Relaxed structures from a DFT study of C on N's site next to O on N's site in Si3N4 (P63/m)

They can include metastable forms, forms that only their symmetry keeps from distorting, and reference structures, such as a clean host or a free molecule. Many lattices were held, and may come from another functional. Learned potentials proposed many of the starting structures, and made any amorphous part.

A supercell with the defect (1 C, 46 N, 1 O and 36 Si atoms), relaxed in r2SCAN:
84
Lattice="3.8027 -6.5865 -5.8122 3.8027 6.5865 -5.8122 7.6055 0 5.8122" pbc="T T T"
N 6.209 -2.059 -9.433
N 9.995 -0.205 -9.446
N 6.572 2.211 -9.43
Si 5.402 -1.514 -7.993
Si 10.018 -1.158 -8
N 5.238 0.205 -7.964
Si 7.391 2.683 -7.992
Si 7.82 -2.677 -6.54
N 6.235 -1.979 -6.535
N 9.984 -0.215 -6.547
Si 5.205 1.145 -6.527
Si 9.822 1.528 -6.544
N 6.589 2.19 -6.53
N 5.165 -4.618 -5.086
Si 3.57 -3.917 -5.085
O 11.39 -2.26 -5.089
N 3.803 -2.195 -5.092
N 8.664 -2.189 -5.088
Si 5.395 -1.529 -5.085
Si 13.093 -1.498 -5.087
Si 10.026 -1.118 -5.088
N 5.233 0.197 -5.077
C 12.743 0.174 -5.086
N 8.983 1.965 -5.085
Si 7.402 2.679 -5.084
N 4.809 4.411 -5.086
N 7.603 4.396 -5.073
Si 6.216 5.431 -5.086
Si 6.005 -5.064 -3.634
N 7.602 -4.39 -3.65
N 10.385 -4.398 -3.638
Si 7.824 -2.677 -3.631
N 6.239 -1.974 -3.634
N 2.39 -0.207 -3.633
N 9.991 -0.215 -3.63
Si 5.197 1.145 -3.633
Si 12.784 1.149 -3.627
Si 9.827 1.525 -3.633
N 3.811 2.175 -3.635
N 6.589 2.183 -3.631
N 11.397 2.214 -3.589
Si 4.016 3.886 -3.632
N 10.025 4.62 -3.634
N 5.169 -4.622 -2.18
Si 11.198 -3.903 -2.176
N 3.807 -2.186 -2.173
N 8.624 -2.171 -2.18
N 11.411 -2.186 -2.22
Si 5.4 -1.521 -2.179
Si 2.421 -1.153 -2.177
Si 10.023 -1.156 -2.174
N 5.224 0.205 -2.18
N 8.973 1.951 -2.18
Si 7.402 2.674 -2.185
N 4.819 4.403 -2.185
Si 9.196 5.075 -2.179
N 7.601 4.392 -2.143
N 7.592 -4.373 -0.767
Si 8.977 -5.437 -0.729
N 10.376 -4.376 -0.744
Si 7.812 -2.673 -0.727
N 6.229 -1.962 -0.724
N 2.396 -0.203 -0.723
N 9.997 -0.208 -0.723
Si 5.172 1.151 -0.734
Si 2.201 1.521 -0.722
Si 9.828 1.516 -0.733
N 3.798 2.196 -0.731
N 6.581 2.182 -0.73
N 11.421 2.176 -0.713
Si 11.624 3.889 -0.732
N 10.009 4.528 -0.743
N 8.616 -2.171 0.729
Si 5.394 -1.515 0.726
Si 10.025 -1.161 0.729
N 5.217 0.211 0.716
N 8.979 1.974 0.725
Si 7.384 2.591 0.723
Si 7.809 -2.67 2.186
Si 5.175 1.152 2.171
Si 9.821 1.516 2.187
N 8.619 -2.163 3.639
N 5.223 0.209 3.604
N 8.974 1.963 3.632

A supercell with the defect (1 C, 46 N, 1 O and 36 Si atoms), relaxed in HSE06:
84
Lattice="3.8027 -6.5865 -5.8122 3.8027 6.5865 -5.8122 7.6055 0 5.8122" pbc="T T T"
N 6.211 -2.058 -9.434
N 9.997 -0.204 -9.447
N 6.573 2.207 -9.432
Si 5.401 -1.515 -7.994
Si 10.02 -1.157 -8.001
N 5.234 0.204 -7.963
Si 7.39 2.683 -7.992
Si 7.822 -2.676 -6.538
N 6.235 -1.979 -6.536
N 9.986 -0.215 -6.548
Si 5.203 1.144 -6.526
Si 9.822 1.529 -6.543
N 6.589 2.188 -6.532
N 5.165 -4.617 -5.085
Si 3.569 -3.918 -5.086
O 11.39 -2.263 -5.091
N 3.802 -2.197 -5.093
N 8.665 -2.186 -5.087
Si 5.394 -1.53 -5.086
Si 13.092 -1.501 -5.088
Si 10.031 -1.117 -5.088
N 5.23 0.196 -5.075
C 12.735 0.172 -5.085
N 8.983 1.966 -5.084
Si 7.401 2.679 -5.085
N 4.811 4.411 -5.084
N 7.604 4.396 -5.074
Si 6.218 5.432 -5.087
N 7.603 -4.389 -3.65
Si 6.005 -5.062 -3.634
N 10.384 -4.399 -3.639
Si 7.826 -2.676 -3.631
N 6.239 -1.975 -3.635
N 2.39 -0.206 -3.634
N 9.992 -0.214 -3.63
Si 5.196 1.144 -3.632
Si 12.78 1.148 -3.625
Si 9.827 1.527 -3.632
N 3.812 2.175 -3.633
N 6.588 2.182 -3.633
N 11.397 2.216 -3.586
Si 4.018 3.886 -3.631
N 10.026 4.621 -3.635
N 5.17 -4.621 -2.179
Si 11.197 -3.903 -2.177
N 3.807 -2.186 -2.173
N 8.625 -2.171 -2.179
N 11.411 -2.187 -2.222
Si 5.4 -1.522 -2.18
Si 2.423 -1.152 -2.177
Si 10.025 -1.155 -2.175
N 5.222 0.204 -2.18
N 8.973 1.952 -2.178
Si 7.401 2.674 -2.186
N 4.82 4.403 -2.184
Si 9.196 5.074 -2.18
N 7.601 4.392 -2.144
N 7.592 -4.372 -0.768
Si 8.974 -5.437 -0.73
N 10.376 -4.379 -0.745
Si 7.813 -2.673 -0.727
N 6.229 -1.962 -0.726
N 2.397 -0.202 -0.725
N 9.997 -0.207 -0.723
Si 5.17 1.151 -0.733
Si 2.201 1.523 -0.722
Si 9.828 1.518 -0.732
N 3.798 2.197 -0.73
N 6.581 2.181 -0.732
N 11.421 2.177 -0.71
Si 11.625 3.889 -0.731
N 10.011 4.53 -0.743
N 8.617 -2.171 0.73
Si 5.394 -1.516 0.725
Si 10.026 -1.161 0.728
N 5.216 0.211 0.717
N 8.979 1.974 0.726
Si 7.383 2.591 0.722
Si 7.811 -2.67 2.187
Si 5.174 1.152 2.171
Si 9.821 1.518 2.188
N 8.62 -2.163 3.64
N 5.221 0.209 3.604
N 8.974 1.965 3.633

A supercell with the defect (1 C, 46 N, 1 O and 36 Si atoms), relaxed in PBEsol:
84
Lattice="3.8027 -6.5865 -5.8122 3.8027 6.5865 -5.8122 7.6055 0 5.8122" pbc="T T T"
N 6.218 -2.073 -9.432
N 10.002 -0.189 -9.448
N 6.556 2.202 -9.433
Si 5.409 -1.53 -7.991
Si 10.027 -1.143 -8.002
N 5.233 0.19 -7.964
Si 7.374 2.684 -7.993
N 9.982 -0.199 -6.551
Si 7.842 -2.675 -6.537
N 6.247 -1.989 -6.533
Si 5.195 1.132 -6.526
Si 9.814 1.543 -6.545
N 6.574 2.189 -6.532
N 5.156 -4.606 -5.086
Si 3.554 -3.917 -5.085
O 11.398 -2.265 -5.089
N 3.803 -2.198 -5.092
N 8.692 -2.183 -5.088
Si 5.402 -1.545 -5.084
Si 13.093 -1.52 -5.087
Si 10.057 -1.098 -5.088
N 5.229 0.182 -5.077
C 12.699 0.152 -5.085
N 8.974 1.977 -5.086
Si 7.386 2.682 -5.085
N 4.822 4.418 -5.086
N 7.603 4.397 -5.072
Si 6.227 5.446 -5.087
N 7.604 -4.387 -3.653
Si 6.001 -5.046 -3.635
N 10.37 -4.402 -3.635
Si 7.847 -2.675 -3.635
N 6.252 -1.985 -3.635
N 2.395 -0.192 -3.633
N 9.99 -0.199 -3.625
Si 5.188 1.132 -3.634
Si 12.768 1.133 -3.627
Si 9.819 1.541 -3.632
N 3.812 2.174 -3.636
N 6.573 2.182 -3.633
N 11.397 2.215 -3.585
Si 4.033 3.884 -3.633
N 10.034 4.609 -3.634
N 5.16 -4.609 -2.181
Si 11.181 -3.902 -2.174
N 3.808 -2.187 -2.175
N 8.64 -2.169 -2.178
N 11.412 -2.187 -2.221
Si 5.408 -1.538 -2.18
Si 2.433 -1.139 -2.177
Si 10.033 -1.142 -2.171
N 5.22 0.19 -2.181
N 8.962 1.962 -2.179
Si 7.384 2.677 -2.185
N 4.833 4.406 -2.187
Si 9.202 5.06 -2.179
N 7.6 4.393 -2.139
N 7.592 -4.373 -0.77
Si 8.963 -5.452 -0.729
N 10.36 -4.386 -0.741
Si 7.828 -2.676 -0.727
N 6.239 -1.974 -0.724
N 2.405 -0.187 -0.724
N 10.002 -0.193 -0.72
Si 5.161 1.138 -0.735
Si 2.197 1.538 -0.723
Si 9.821 1.533 -0.733
N 3.8 2.199 -0.732
N 6.566 2.179 -0.732
N 11.422 2.176 -0.711
Si 11.641 3.887 -0.732
N 10.017 4.514 -0.743
N 8.63 -2.168 0.73
Si 5.4 -1.53 0.726
Si 10.035 -1.148 0.73
N 5.214 0.198 0.715
N 8.97 1.985 0.726
Si 7.366 2.589 0.724
Si 7.825 -2.671 2.186
Si 5.165 1.139 2.17
Si 9.815 1.533 2.188
N 8.633 -2.158 3.639
N 5.217 0.195 3.605
N 8.964 1.974 3.632

A supercell with the defect (1 C, 46 N, 1 O and 36 Si atoms), relaxed in RPBE:
84
Lattice="3.8027 -6.5865 -5.8122 3.8027 6.5865 -5.8122 7.6055 0 5.8122" pbc="T T T"
N 6.218 -2.068 -9.432
N 9.998 -0.191 -9.447
N 6.56 2.199 -9.433
Si 5.408 -1.527 -7.992
Si 10.025 -1.145 -8.002
N 5.239 0.193 -7.965
Si 7.377 2.682 -7.993
N 9.978 -0.201 -6.551
Si 7.839 -2.674 -6.537
N 6.247 -1.985 -6.534
Si 5.198 1.133 -6.527
Si 9.814 1.54 -6.544
N 6.578 2.186 -6.532
N 5.155 -4.612 -5.086
Si 3.556 -3.919 -5.085
O 11.396 -2.264 -5.089
N 3.803 -2.198 -5.092
N 8.685 -2.181 -5.088
Si 5.402 -1.542 -5.084
Si 13.097 -1.512 -5.087
Si 10.05 -1.099 -5.088
N 5.234 0.184 -5.077
C 12.707 0.157 -5.086
N 8.973 1.972 -5.086
Si 7.388 2.68 -5.085
N 4.817 4.421 -5.086
N 7.603 4.397 -5.072
Si 6.224 5.444 -5.087
N 7.604 -4.388 -3.652
Si 6 -5.049 -3.635
N 10.374 -4.405 -3.635
Si 7.844 -2.674 -3.634
N 6.251 -1.98 -3.634
N 2.392 -0.195 -3.633
N 9.987 -0.201 -3.625
Si 5.191 1.133 -3.634
Si 12.771 1.135 -3.628
Si 9.819 1.538 -3.632
N 3.812 2.174 -3.636
N 6.577 2.18 -3.633
N 11.397 2.215 -3.586
Si 4.031 3.886 -3.632
N 10.034 4.614 -3.634
N 5.159 -4.615 -2.181
Si 11.184 -3.904 -2.174
N 3.808 -2.187 -2.175
N 8.635 -2.166 -2.178
N 11.412 -2.187 -2.22
Si 5.408 -1.535 -2.18
Si 2.43 -1.141 -2.177
Si 10.031 -1.144 -2.172
N 5.225 0.193 -2.181
N 8.962 1.957 -2.179
Si 7.387 2.676 -2.185
N 4.829 4.41 -2.186
Si 9.202 5.063 -2.179
N 7.6 4.393 -2.141
N 7.592 -4.373 -0.769
Si 8.965 -5.451 -0.728
N 10.364 -4.388 -0.74
Si 7.826 -2.674 -0.727
N 6.239 -1.969 -0.724
N 2.401 -0.19 -0.724
N 9.999 -0.196 -0.721
Si 5.163 1.139 -0.735
Si 2.197 1.535 -0.722
Si 9.822 1.53 -0.733
N 3.799 2.198 -0.732
N 6.569 2.176 -0.732
N 11.422 2.176 -0.711
Si 11.638 3.889 -0.732
N 10.018 4.52 -0.743
N 8.626 -2.165 0.729
Si 5.4 -1.527 0.726
Si 10.033 -1.15 0.73
N 5.219 0.2 0.716
N 8.97 1.979 0.726
Si 7.369 2.586 0.724
Si 7.823 -2.67 2.186
Si 5.167 1.141 2.171
Si 9.816 1.529 2.188
N 8.628 -2.154 3.639
N 5.222 0.197 3.605
N 8.964 1.969 3.632
